Relaxed point defects in Al5PSi18C20N4 (P1)

Each is one defect in a periodic cell, named by the atoms that it adds and removes. Nearby atoms may have rearranged, and its site needn't be the most stable one. Unless it was free, the lattice is the bulk crystal's, which may come from another functional.

One interstitial C atom (Al20C81N16P4Si72, charge +3, atomic moments summing to 0.5 μB), relaxed in r2SCAN:
193
Lattice="0.0003 -12.3267 0.0004 10.6796 6.1631 -0.0032 -0.0042 -0.0006 15.1366" pbc="T T T"
C 2.668 -4.621 1.814
C 8.006 -4.624 1.82
C 2.667 1.537 1.814
C 8.006 1.538 1.82
C 2.669 -7.704 1.883
C 5.336 -3.08 1.895
C 10.671 -3.084 1.885
C 2.668 -1.54 1.888
C 8.005 -1.541 1.887
C 5.338 3.077 1.888
C 10.674 3.081 1.892
C 8.008 4.622 1.885
C 5.336 -6.162 1.967
C 10.672 -6.166 1.971
C 5.333 -0.004 1.975
C 10.668 -0.002 1.965
Si 1.767 -9.242 2.456
Si 4.461 -7.695 2.478
Si 1.754 -6.165 2.465
Si 7.102 -6.174 2.486
Si 4.465 -4.63 2.481
Si 9.802 -4.635 2.488
Si 1.77 -3.069 2.476
Si 7.112 -3.073 2.479
Si 4.449 -1.532 2.504
Si 9.789 -1.533 2.491
Si 1.757 -0.012 2.486
Si 7.099 -0.01 2.489
Si 4.464 1.53 2.482
Si 9.802 1.533 2.487
Si 7.115 3.092 2.475
Si 9.79 4.631 2.502
N 1.773 -9.266 4.241
N 4.465 -7.714 4.271
N 7.138 -6.155 4.272
N 1.789 -6.137 4.254
N 4.429 -4.615 4.275
N 9.771 -4.613 4.275
N 1.779 -3.087 4.258
N 7.122 -3.091 4.261
N 4.441 -1.55 4.294
N 9.79 -1.55 4.289
N 1.795 0.009 4.272
N 7.137 0.01 4.276
N 4.428 1.557 4.277
N 9.77 1.554 4.274
N 7.123 3.074 4.257
N 9.783 4.613 4.289
Al 3.545 -9.227 4.918
Al 0.908 -7.7 4.898
Al 3.559 -6.177 4.911
Al 0.877 -10.796 4.968
Al 6.245 -7.702 4.965
Al 8.906 -6.165 4.989
Al 0.876 -4.61 4.967
Al 6.225 -4.626 4.966
Al 3.549 -3.081 4.982
Al 8.896 -3.082 4.98
Al 0.888 -1.537 4.978
Al 6.229 -1.539 4.972
Al 3.56 0.001 4.978
Al 8.907 0.004 4.976
Al 6.224 1.544 4.966
Al 8.895 3.086 4.992
C 2.677 -7.693 6.624
C 3.447 -9.054 6.927
C 1.111 -7.703 6.91
C 6.264 -7.703 6.949
C 3.457 -6.34 6.926
C 6.216 -4.641 6.945
C 6.229 -1.54 6.945
C 6.219 1.562 6.944
C 0.872 -10.811 6.952
C 8.9 -6.161 6.959
C 0.87 -4.59 6.951
C 3.545 -3.101 6.956
C 8.918 -3.079 6.955
C 0.89 -1.538 6.951
C 3.549 0.022 6.953
C 8.92 0.004 6.952
C 8.898 3.085 6.961
Si 7.141 -6.159 7.576
Si 4.482 -4.566 7.599
Si 9.774 -4.64 7.577
Si 1.769 -3.057 7.577
Si 7.11 -3.074 7.568
Si 4.457 -1.542 7.571
Si 9.703 -1.538 7.608
Si 1.77 -0.02 7.577
Si 7.111 -0.01 7.569
Si 4.491 1.472 7.603
Si 9.772 1.56 7.577
Si 7.142 3.079 7.576
Si 9.79 4.626 7.57
Si 1.701 -9.372 7.672
Si 4.605 -7.704 7.682
Si 1.696 -6.03 7.678
C 1.771 -9.249 9.502
C 4.46 -7.703 9.511
C 1.77 -6.157 9.509
C 7.117 -6.166 9.475
C 4.44 -4.643 9.465
C 9.79 -4.626 9.47
C 1.774 -3.079 9.471
C 7.117 -3.085 9.462
C 4.445 -1.541 9.468
C 9.809 -1.539 9.472
C 1.774 -0.002 9.476
C 7.118 0.002 9.467
C 9.79 1.541 9.47
C 4.441 1.557 9.466
C 7.118 3.084 9.469
C 9.79 4.624 9.472
Si 2.67 -7.706 10.111
Si 5.357 -6.155 10.129
Si 2.665 -4.601 10.104
Si 8.01 -4.625 10.083
Si 5.34 -3.078 10.087
Si 10.66 -3.097 10.113
Si 2.666 -1.542 10.097
Si 7.997 -1.544 10.09
Si 5.341 -0.009 10.1
Si 10.66 0.014 10.127
Si 2.665 1.522 10.102
Si 8.01 1.544 10.083
Si 5.357 3.071 10.116
Si 10.673 3.085 10.095
Si 8.017 4.621 10.097
Si 10.674 6.158 10.107
C -0.003 -12.325 12.014
C 2.673 -7.707 11.99
C 5.338 -6.161 12.019
C 2.67 -4.617 11.972
C 8.008 -4.617 11.964
C 5.334 -3.091 11.976
C 10.674 -3.087 11.989
C 2.673 -1.544 11.991
C 8.014 -1.544 11.983
C 5.336 0.004 12.003
C 10.674 0.001 12.016
C 2.67 1.543 11.971
C 8.007 1.542 11.964
C 5.336 3.073 11.991
C 10.675 3.076 11.984
C 8.012 4.619 11.992
Si 0.903 -10.783 12.616
Si 3.56 -9.258 12.6
Si 0.887 -7.718 12.628
Si 6.233 -7.719 12.627
Si 3.541 -6.15 12.609
Si 8.88 -6.152 12.604
Si 0.902 -4.612 12.617
Si 6.247 -4.615 12.614
Si 3.56 -3.089 12.597
Si 8.896 -3.094 12.597
Si 0.888 -1.555 12.624
Si 6.227 -1.556 12.616
Si 3.541 0.007 12.607
Si 8.877 0.011 12.607
Si 6.247 1.545 12.615
Si 8.899 3.069 12.594
C 0.983 -10.729 14.509
C 3.56 -9.303 14.529
C 0.897 -7.775 14.485
C 6.238 -7.775 14.485
C 3.444 -6.108 14.501
C 8.783 -6.109 14.5
C 0.982 -4.563 14.51
C 6.324 -4.563 14.508
C 3.563 -3.135 14.528
C 8.899 -3.137 14.527
C 0.896 -1.611 14.484
C 6.235 -1.612 14.479
C 3.446 0.05 14.5
C 8.782 0.052 14.501
C 6.323 1.597 14.509
C 8.9 3.024 14.528
P 2.652 -10.792 15.098
Si 0.026 -9.252 15.123
Si 2.627 -7.703 15.113
Si 7.968 -7.704 15.118
Al -0.003 -6.165 15.12
Al 5.341 -6.165 15.119
P 2.651 -4.62 15.097
P 7.991 -4.625 15.102
Si 0.027 -3.086 15.129
Si 5.368 -3.088 15.126
Si 2.623 -1.541 15.12
Si 7.964 -1.541 15.117
Al -0.002 -0.004 15.126
Al 5.339 -0.004 15.125
P 7.991 1.538 15.101
Si 5.369 3.074 15.122

One interstitial C atom (Al20C81N16P4Si72, charge -1, atomic moments summing to 0.5 μB), relaxed in r2SCAN:
193
Lattice="0.0003 -12.3267 0.0004 10.6796 6.1631 -0.0032 -0.0042 -0.0006 15.1366" pbc="T T T"
Si 0.058 -9.265 0
Si 2.583 -7.517 0.029
Si 0.028 -3.103 0.008
Si 5.375 -3.088 -0.002
Si 2.606 -1.638 0.01
Al -0.001 -0.024 0.007
Al 10.679 -0.002 -0.004
P 2.619 1.294 0.022
C 2.661 -4.623 1.842
C 8.009 -4.634 1.829
C 8.014 1.53 1.828
C 5.325 -9.252 1.875
C 2.648 -7.693 1.919
C 5.336 -3.091 1.902
C 10.676 -3.096 1.9
C 2.654 -1.572 1.919
C 8.01 -1.55 1.893
C 2.644 1.483 1.864
C 10.674 3.067 1.914
C 8.018 4.612 1.898
C 5.332 -6.176 1.972
C 5.33 -0.011 1.969
C 10.67 -0.008 1.985
C 10.67 6.141 1.992
Si 1.771 -9.252 2.481
Si 4.445 -7.704 2.5
Si 1.75 -6.172 2.526
Si 7.097 -6.185 2.495
Si 4.463 -4.642 2.502
Si 9.805 -4.646 2.505
Si 1.766 -3.088 2.52
Si 7.113 -3.08 2.49
Si 4.447 -1.541 2.512
Si 9.792 -1.543 2.514
Si 1.748 -0.044 2.538
Si 7.095 -0.018 2.492
Si 4.458 1.519 2.487
Si 9.799 1.521 2.514
Si 7.104 3.083 2.479
Si 9.789 4.616 2.529
N 1.782 -9.266 4.263
N 4.441 -7.722 4.29
N 1.789 -6.154 4.299
N 7.136 -6.163 4.277
N 4.431 -4.619 4.284
N 9.77 -4.621 4.285
N 1.775 -3.103 4.29
N 7.122 -3.098 4.266
N 4.443 -1.559 4.298
N 9.783 -1.561 4.296
N 1.788 -0.016 4.309
N 7.134 -0.001 4.275
N 4.429 1.543 4.277
N 9.767 1.541 4.292
N 7.116 3.065 4.257
N 9.781 4.6 4.309
Al 0.884 -10.796 5.005
Al 3.555 -9.252 5.009
Al 0.891 -7.714 4.999
Al 6.226 -7.71 4.991
Al 3.565 -6.171 5.012
Al 8.902 -6.172 5.014
Al 0.876 -4.63 5.018
Al 6.223 -4.632 4.999
Al 3.555 -3.089 5.02
Al 8.894 -3.09 5.016
Al 0.885 -1.555 5.021
Al 6.229 -1.547 4.997
Al 3.565 -0.008 5.015
Al 8.9 -0.011 5.012
Al 6.219 1.532 4.992
Al 8.887 3.073 5.015
C 0.89 -10.791 6.967
C 3.559 -9.25 6.973
C 0.892 -7.71 6.962
C 6.233 -7.709 6.957
C 3.562 -6.167 6.972
C 8.901 -6.168 6.975
C 0.887 -4.625 6.971
C 6.231 -4.627 6.964
C 3.561 -3.086 6.98
C 8.899 -3.088 6.977
C 0.892 -1.547 6.976
C 6.233 -1.546 6.964
C 3.564 -0.005 6.975
C 8.9 -0.007 6.974
C 6.23 1.536 6.96
C 8.901 3.076 6.972
Si 1.779 -9.251 7.574
Si 4.452 -7.709 7.576
Si 1.778 -6.168 7.572
Si 7.119 -6.171 7.575
Si 4.452 -4.63 7.579
Si 9.792 -4.63 7.579
Si 1.78 -3.087 7.58
Si 7.119 -3.087 7.576
Si 4.453 -1.545 7.582
Si 9.793 -1.548 7.578
Si 1.781 -0.007 7.577
Si 7.118 -0.006 7.576
Si 4.451 1.534 7.578
Si 9.79 1.533 7.576
Si 7.122 3.077 7.568
Si 9.792 4.616 7.577
C 1.779 -9.249 9.472
C 4.454 -7.71 9.48
C 1.778 -6.165 9.471
C 7.119 -6.172 9.485
C 4.455 -4.631 9.482
C 9.795 -4.632 9.481
C 1.78 -3.087 9.477
C 7.119 -3.086 9.481
C 4.455 -1.544 9.489
C 9.795 -1.547 9.486
C 1.782 -0.008 9.48
C 7.117 -0.006 9.487
C 4.455 1.537 9.48
C 9.794 1.533 9.475
C 7.128 3.079 9.466
C 9.797 4.617 9.48
Si 0.005 -9.255 10.099
Si 2.667 -7.707 10.086
Si 0.005 -6.167 10.104
Si 5.338 -6.173 10.112
Si 2.671 -4.628 10.082
Si 8.012 -4.629 10.085
Si 0.002 -3.091 10.093
Si 5.339 -3.09 10.098
Si 2.671 -1.549 10.097
Si 8.013 -1.548 10.097
Si 0.007 -0.008 10.108
Si 5.336 -0.001 10.116
Si 2.669 1.538 10.087
Si 8.014 1.537 10.081
Si 5.354 3.075 10.088
Si 8.019 4.614 10.093
C 2.674 -10.774 11.97
C 0.001 -9.259 12.003
C 2.664 -7.705 11.964
C 0.005 -6.168 12.019
C 5.339 -6.172 12.031
C 2.672 -4.622 11.97
C 8.014 -4.625 11.977
C 0.004 -3.095 11.99
C 5.34 -3.092 12
C 2.672 -1.551 11.993
C 8.016 -1.55 12.001
C 0.01 -0.005 12.02
C 5.337 0.001 12.036
C 8.021 1.536 11.97
C 5.385 3.074 11.966
C 8.032 4.617 11.993
Si 0.925 -10.786 12.619
Si 3.636 -9.234 12.608
Si 0.904 -7.725 12.623
Si 6.252 -7.722 12.636
Si 3.535 -6.164 12.621
Si 8.897 -6.158 12.608
Si 0.911 -4.622 12.615
Si 6.247 -4.625 12.62
Si 3.558 -3.096 12.6
Si 8.907 -3.099 12.601
Si 0.894 -1.564 12.63
Si 6.231 -1.556 12.635
Si 3.534 0.008 12.637
Si 8.891 0.005 12.606
Si 6.253 1.549 12.625
Si 8.91 3.063 12.596
C 3.774 -10.025 14.435
C 3.74 -8.599 14.395
C 0.978 -10.766 14.527
C 0.882 -7.766 14.494
C 6.345 -7.754 14.493
C 8.811 -6.103 14.51
C 3.436 -6.002 14.523
C 0.983 -4.564 14.524
C 6.328 -4.569 14.521
C 3.558 -3.146 14.547
C 8.915 -3.144 14.54
C 0.88 -1.637 14.502
C 6.243 -1.609 14.499
C 3.411 -0.15 14.535
C 8.804 0.039 14.509
C 6.397 1.598 14.516
C 8.929 3.013 14.541
Al 5.339 -6.194 15.115
P 2.651 -4.582 15.115
P 8 -4.63 15.107
Si 7.973 -1.547 15.123
Al 5.321 0.024 15.106
P 8.031 1.528 15.106
Si 5.432 3.092 15.092
Si 8.026 4.626 15.13

One interstitial Si atom (Al20C80N16P4Si73, charge +4), relaxed in r2SCAN:
193
Lattice="0.0003 -12.3267 0.0004 10.6796 6.1631 -0.0032 -0.0042 -0.0006 15.1366" pbc="T T T"
Si 0.031 -9.253 0.009
Si 2.634 -7.703 0.001
Al 0.002 -6.162 0.008
Al 5.351 -6.165 0.001
Si 0.029 -3.082 0.005
Si 7.967 -1.54 -0.002
Al 0.001 -0.007 0.002
Si 5.378 3.076 0.003
C 2.668 -4.622 1.831
C 8.005 -4.625 1.825
C 2.668 1.537 1.831
C 8.005 1.54 1.825
C 2.67 -7.704 1.902
C 5.335 -3.081 1.892
C 10.676 -3.083 1.906
C 2.67 -1.541 1.886
C 8.008 -1.541 1.897
C 5.338 3.079 1.899
C 10.676 3.082 1.898
C 8.008 4.623 1.892
C 5.335 -6.165 1.979
C 5.333 -0.005 1.971
C 10.673 -0.003 1.987
C 10.674 6.159 1.977
Si 1.774 -9.237 2.485
Si 4.46 -7.696 2.505
Si 1.761 -6.172 2.495
Si 7.1 -6.176 2.497
Si 4.469 -4.63 2.494
Si 9.801 -4.639 2.492
Si 1.773 -3.066 2.482
Si 7.108 -3.073 2.48
Si 4.451 -1.532 2.504
Si 9.789 -1.532 2.507
Si 1.76 -0.016 2.492
Si 7.094 -0.009 2.49
Si 4.469 1.527 2.494
Si 9.801 1.537 2.492
Si 7.114 3.094 2.487
Si 9.789 4.631 2.51
N 1.781 -9.25 4.283
N 4.449 -7.714 4.293
N 1.796 -6.157 4.299
N 7.136 -6.154 4.279
N 4.433 -4.607 4.276
N 9.769 -4.615 4.277
N 1.784 -3.085 4.259
N 7.116 -3.09 4.257
N 4.443 -1.551 4.288
N 9.786 -1.55 4.315
N 1.799 0.004 4.274
N 7.131 0.009 4.272
N 4.434 1.547 4.276
N 9.768 1.557 4.277
N 7.121 3.074 4.264
N 9.784 4.613 4.295
Al 0.892 -7.702 4.942
Al 0.876 -10.81 4.955
Al 3.578 -9.25 4.969
Al 6.239 -7.702 4.981
Al 3.589 -6.157 4.965
Al 8.901 -6.17 4.994
Al 0.876 -4.599 4.955
Al 6.223 -4.623 4.98
Al 3.557 -3.075 4.994
Al 8.877 -3.097 4.967
Al 0.89 -1.538 4.98
Al 6.224 -1.539 4.976
Al 3.568 -0.005 4.989
Al 8.888 0.019 4.963
Al 6.224 1.542 4.979
Al 8.89 3.091 4.998
C 0.877 -10.814 6.938
C 3.593 -9.248 6.949
C 3.595 -6.157 6.945
C 0.875 -4.588 6.938
C 8.876 -3.106 6.945
C 8.878 0.03 6.944
C 0.891 -7.702 7.01
C 6.235 -7.701 6.956
C 8.899 -6.163 6.965
C 6.231 -4.623 6.955
C 3.558 -3.08 6.964
C 0.887 -1.538 6.955
C 6.23 -1.538 6.951
C 3.561 0.002 6.961
C 6.231 1.548 6.953
C 8.896 3.087 6.968
Si 1.865 -9.391 7.431
Si 1.865 -6.014 7.427
Si 9.616 -1.538 7.429
Si 4.476 -7.703 7.561
Si 7.12 -6.164 7.566
Si 4.471 -4.6 7.559
Si 9.778 -4.643 7.558
Si 7.087 -3.086 7.556
Si 1.787 -3.05 7.558
Si 4.45 -1.539 7.562
Si 1.788 -0.029 7.558
Si 7.087 0.007 7.556
Si 4.471 1.518 7.558
Si 9.776 1.562 7.559
Si 7.119 3.086 7.565
Si 9.789 4.625 7.567
Si 0.889 -7.7 8.83
C 1.746 -9.191 9.462
C 4.488 -7.703 9.473
C 1.748 -6.216 9.465
C 7.119 -6.166 9.475
C 9.775 -4.653 9.467
C 4.449 -4.634 9.464
C 1.77 -3.088 9.464
C 7.128 -3.082 9.463
C 4.451 -1.54 9.472
C 9.852 -1.541 9.464
C 1.77 0.007 9.469
C 7.127 0.002 9.467
C 4.449 1.549 9.464
C 9.774 1.569 9.467
C 7.119 3.087 9.47
C 9.789 4.625 9.475
Si 5.363 -6.15 10.114
Si 2.697 -4.574 10.096
Si 7.988 -4.635 10.089
Si 5.334 -3.078 10.095
Si 2.679 -1.543 10.096
Si 7.956 -1.542 10.108
Si -0.002 -0.025 10.115
Si 5.334 -0.007 10.107
Si 2.697 1.495 10.096
Si 7.987 1.557 10.09
Si 5.363 3.066 10.102
Si 10.676 3.106 10.1
Si 8.011 4.622 10.097
Si 2.837 -7.707 10.22
Si 10.597 -3.225 10.214
Si 10.595 0.142 10.23
C 2.663 -10.771 11.964
C 2.684 -7.708 12.038
C 5.341 -6.162 12.016
C 2.663 -4.63 11.963
C 8.009 -4.62 11.97
C 5.337 -3.09 11.984
C 10.672 -3.095 12.029
C 2.67 -1.544 11.991
C 8.025 -1.543 11.987
C -0.003 0.001 12.017
C 5.338 0.004 12.011
C 8.009 1.546 11.97
C 5.339 3.076 11.99
C 10.675 3.077 11.988
C 8.013 4.62 11.993
C 10.673 0.01 12.055
Si 0.91 -10.804 12.645
Si 3.58 -9.272 12.629
Si 6.236 -7.718 12.635
Si 8.878 -6.157 12.616
Si 3.562 -6.137 12.637
Si 0.91 -4.59 12.645
Si 6.246 -4.616 12.623
Si 3.563 -3.088 12.601
Si 8.877 -3.101 12.627
Si 0.889 -1.554 12.635
Si 6.221 -1.555 12.628
Si 3.544 0.005 12.611
Si 8.857 0.02 12.636
Si 6.246 1.547 12.623
Si 8.897 3.076 12.606
Si 0.89 -7.718 12.657
C 0.985 -10.729 14.525
C 3.563 -9.303 14.545
C 0.898 -7.774 14.5
C 6.237 -7.775 14.491
C 3.446 -6.109 14.516
C 8.785 -6.109 14.507
C 0.985 -4.562 14.525
C 6.324 -4.564 14.513
C 3.56 -3.141 14.531
C 8.9 -3.137 14.543
C 0.897 -1.612 14.49
C 6.241 -1.612 14.484
C 3.443 0.056 14.502
C 8.783 0.053 14.515
C 6.324 1.599 14.514
C 8.901 3.025 14.535
P 2.654 -10.79 15.118
Si 7.966 -7.703 15.129
P 2.654 -4.623 15.118
P 7.989 -4.629 15.114
Si 5.368 -3.088 15.131
Si 2.625 -1.54 15.124
Al 5.34 -0.003 15.128
P 7.99 1.543 15.114

One interstitial Si atom (Al20C80N16P4Si73, charge +3, atomic moments summing to 0.2 μB), loosely relaxed in r2SCAN:
193
Lattice="0.0003 -12.3267 0.0004 10.6796 6.1631 -0.0032 -0.0042 -0.0006 15.1366" pbc="T T T"
Si 0.03 -9.256 0.004
Si 2.635 -7.706 -0.002
Al 0.002 -6.165 0.003
Si 0.03 -3.085 0.001
Al 0.002 -0.009 -0.001
Si 5.377 3.074 0.001
C 2.667 -4.626 1.831
C 8.006 -4.627 1.826
C 2.668 1.536 1.831
C 8.006 1.538 1.825
C 2.67 -7.707 1.901
C 5.335 -3.083 1.892
C 10.675 -3.086 1.902
C 2.67 -1.543 1.887
C 8.008 -1.543 1.895
C 5.337 3.078 1.899
C 10.676 3.08 1.896
C 8.008 4.621 1.891
C 5.334 -6.167 1.977
C 5.333 -0.007 1.97
C 10.673 -0.004 1.984
C 10.674 6.157 1.976
Si 1.773 -9.239 2.484
Si 4.458 -7.697 2.506
Si 1.76 -6.175 2.496
Si 7.099 -6.177 2.496
Si 4.468 -4.631 2.493
Si 9.801 -4.641 2.493
Si 1.773 -3.069 2.481
Si 7.108 -3.075 2.481
Si 4.451 -1.533 2.506
Si 9.79 -1.535 2.504
Si 1.76 -0.016 2.493
Si 7.095 -0.011 2.49
Si 4.468 1.525 2.493
Si 9.801 1.535 2.493
Si 7.113 3.092 2.487
Si 9.79 4.629 2.509
N 1.779 -9.252 4.279
N 4.449 -7.714 4.292
N 1.794 -6.158 4.298
N 7.136 -6.155 4.277
N 4.433 -4.608 4.274
N 9.768 -4.616 4.278
N 1.783 -3.086 4.258
N 7.116 -3.09 4.258
N 4.443 -1.551 4.29
N 9.785 -1.552 4.308
N 1.798 0.005 4.275
N 7.131 0.009 4.271
N 4.433 1.547 4.275
N 9.768 1.557 4.277
N 7.121 3.073 4.263
N 9.783 4.612 4.293
Al 0.889 -7.704 4.949
Al 0.876 -10.807 4.961
Al 3.575 -9.249 4.973
Al 6.238 -7.702 4.986
Al 3.587 -6.157 4.969
Al 8.9 -6.17 4.997
Al 0.876 -4.601 4.959
Al 6.223 -4.624 4.983
Al 3.557 -3.076 4.996
Al 8.878 -3.095 4.973
Al 0.889 -1.539 4.983
Al 6.225 -1.539 4.98
Al 3.567 -0.004 4.993
Al 8.89 0.016 4.967
Al 6.223 1.542 4.982
Al 8.89 3.09 5.001
C 0.879 -10.806 6.943
C 3.594 -9.245 6.948
C 3.595 -6.15 6.945
C 0.88 -4.585 6.938
C 8.878 -3.099 6.949
C 8.877 0.034 6.944
C 0.887 -7.698 7.002
C 6.232 -7.698 6.958
C 8.899 -6.161 6.965
C 6.231 -4.62 6.954
C 3.559 -3.076 6.964
C 0.887 -1.534 6.954
C 6.232 -1.536 6.953
C 3.561 0.006 6.963
C 6.23 1.55 6.954
C 8.898 3.089 6.968
Si 1.864 -9.373 7.439
Si 1.862 -6.021 7.439
Si 9.63 -1.53 7.433
Si 4.469 -7.699 7.566
Si 7.12 -6.16 7.568
Si 4.471 -4.597 7.563
Si 9.776 -4.64 7.563
Si 7.091 -3.086 7.562
Si 1.788 -3.046 7.561
Si 4.45 -1.537 7.566
Si 1.786 -0.025 7.563
Si 7.091 0.011 7.562
Si 4.47 1.523 7.564
Si 9.778 1.56 7.562
Si 7.119 3.088 7.566
Si 9.789 4.628 7.569
Si 0.903 -7.685 8.829
C 1.741 -9.19 9.466
C 4.491 -7.702 9.472
C 1.757 -6.2 9.474
C 7.117 -6.165 9.476
C 9.769 -4.657 9.463
C 4.447 -4.629 9.467
C 1.773 -3.084 9.465
C 7.127 -3.079 9.464
C 4.453 -1.537 9.473
C 9.86 -1.544 9.468
C 1.77 0.008 9.47
C 7.129 -0.001 9.471
C 4.444 1.552 9.469
C 9.771 1.571 9.463
C 7.119 3.088 9.47
C 9.79 4.623 9.477
Si 5.359 -6.15 10.114
Si 2.688 -4.583 10.1
Si 7.989 -4.632 10.084
Si -0.002 -3.063 10.102
Si 5.337 -3.074 10.092
Si 2.68 -1.538 10.092
Si 7.966 -1.549 10.11
Si -0.002 -0.019 10.111
Si 5.335 -0.006 10.108
Si 2.683 1.501 10.1
Si 7.989 1.557 10.084
Si 5.361 3.07 10.099
Si 8.011 4.622 10.097
Si 2.836 -7.687 10.207
Si 10.597 -3.236 10.219
Si 10.619 0.158 10.223
C 2.666 -10.772 11.968
C 2.682 -7.711 12.034
C 5.34 -6.162 12.017
C 2.665 -4.629 11.969
C 8.009 -4.619 11.969
C -0.004 -3.087 11.991
C 5.337 -3.09 11.984
C 10.671 -3.094 12.036
C 2.67 -1.545 11.99
C 8.023 -1.543 11.989
C -0.003 0 12.017
C 5.339 0.004 12.012
C 8.01 1.543 11.968
C 5.337 3.075 11.99
C 8.012 4.619 11.995
C 10.67 0.004 12.054
Si 0.91 -10.799 12.637
Si 3.576 -9.273 12.628
Si 6.234 -7.718 12.629
Si 8.878 -6.157 12.612
Si 3.559 -6.14 12.63
Si 0.909 -4.596 12.635
Si 6.245 -4.617 12.619
Si 3.563 -3.091 12.599
Si 8.881 -3.097 12.621
Si 0.887 -1.556 12.631
Si 6.223 -1.555 12.622
Si 3.545 0.006 12.606
Si 8.86 0.013 12.635
Si 6.245 1.546 12.62
Si 8.898 3.074 12.6
Si 0.887 -7.722 12.656
C 0.986 -10.733 14.524
C 3.563 -9.307 14.547
C 0.899 -7.777 14.502
C 6.236 -7.777 14.489
C 3.445 -6.111 14.515
C 8.785 -6.112 14.507
C 0.984 -4.565 14.522
C 6.323 -4.567 14.512
C 3.56 -3.142 14.532
C 8.897 -3.141 14.543
C 0.897 -1.614 14.489
C 6.239 -1.615 14.483
C 3.444 0.051 14.501
C 8.781 0.051 14.517
C 6.322 1.597 14.513
C 8.901 3.023 14.533
Si 7.965 -7.706 15.126
Al 5.345 -6.168 15.134
P 2.653 -4.625 15.116
P 7.988 -4.631 15.112
Si 5.368 -3.091 15.13
Si 2.624 -1.543 15.124
Si 7.962 -1.543 15.131
Al 5.34 -0.006 15.126
P 2.654 1.532 15.116
P 7.988 1.541 15.112
